Relaxed crystal structures

AgMg3Se4 (I-42m), relaxed in r2SCAN+rVV10:
{"group": "I-42m", "cell": {"a": 5.761, "c": 12.562}, "sites": [["Mg", "2a", 0, 0, 0], ["Mg", "4d", 0, 0.5, 0.25], ["Ag", "2b", 0, 0, 0.5], ["Se", "8i", 0.2542, 0.2542, 0.3726]]}

LiLa3Se4 (Pm-3m), relaxed in r2SCAN+rVV10:
{"group": "Pm-3m", "cell": {"a": 6.025}, "sites": [["Li", "1a", 0, 0, 0], ["La", "3c", 0, 0.5, 0.5], ["Se", "1b", 0.5, 0.5, 0.5], ["Se", "3d", 0.5, 0, 0]]}

LiLa3Se4 (Cmmm), relaxed in r2SCAN+rVV10:
{"group": "Cmmm", "cell": {"a": 11.995, "b": 8.472, "c": 4.267}, "sites": [["Li", "2a", 0, 0, 0], ["La", "2b", 0.5, 0, 0], ["La", "4f", 0.25, 0.25, 0.5], ["Se", "4g", 0.2428, 0, 0], ["Se", "4j", 0, 0.2403, 0.5]]}

LiLa3Se4 (Pm-3m), relaxed in PBEsol:
{"group": "Pm-3m", "cell": {"a": 5.968}, "sites": [["Li", "1a", 0, 0, 0], ["La", "3c", 0, 0.5, 0.5], ["Se", "1b", 0.5, 0.5, 0.5], ["Se", "3d", 0.5, 0, 0]]}

CaY3Se4 (I4/mmm), relaxed in r2SCAN+rVV10:
{"group": "I4/mmm", "cell": {"a": 5.763, "c": 11.533}, "sites": [["Ca", "2a", 0, 0, 0], ["Y", "2b", 0, 0, 0.5], ["Y", "4d", 0, 0.5, 0.25], ["Se", "4c", 0, 0.5, 0], ["Se", "4e", 0, 0, 0.2486]]}

CaY3Se4 (Cmmm), relaxed in r2SCAN+rVV10:
{"group": "Cmmm", "cell": {"a": 11.529, "b": 8.18, "c": 4.066}, "sites": [["Ca", "2a", 0, 0, 0], ["Y", "2b", 0.5, 0, 0], ["Y", "4f", 0.25, 0.25, 0.5], ["Se", "4g", 0.25, 0, 0], ["Se", "4j", 0, 0.2509, 0.5]]}
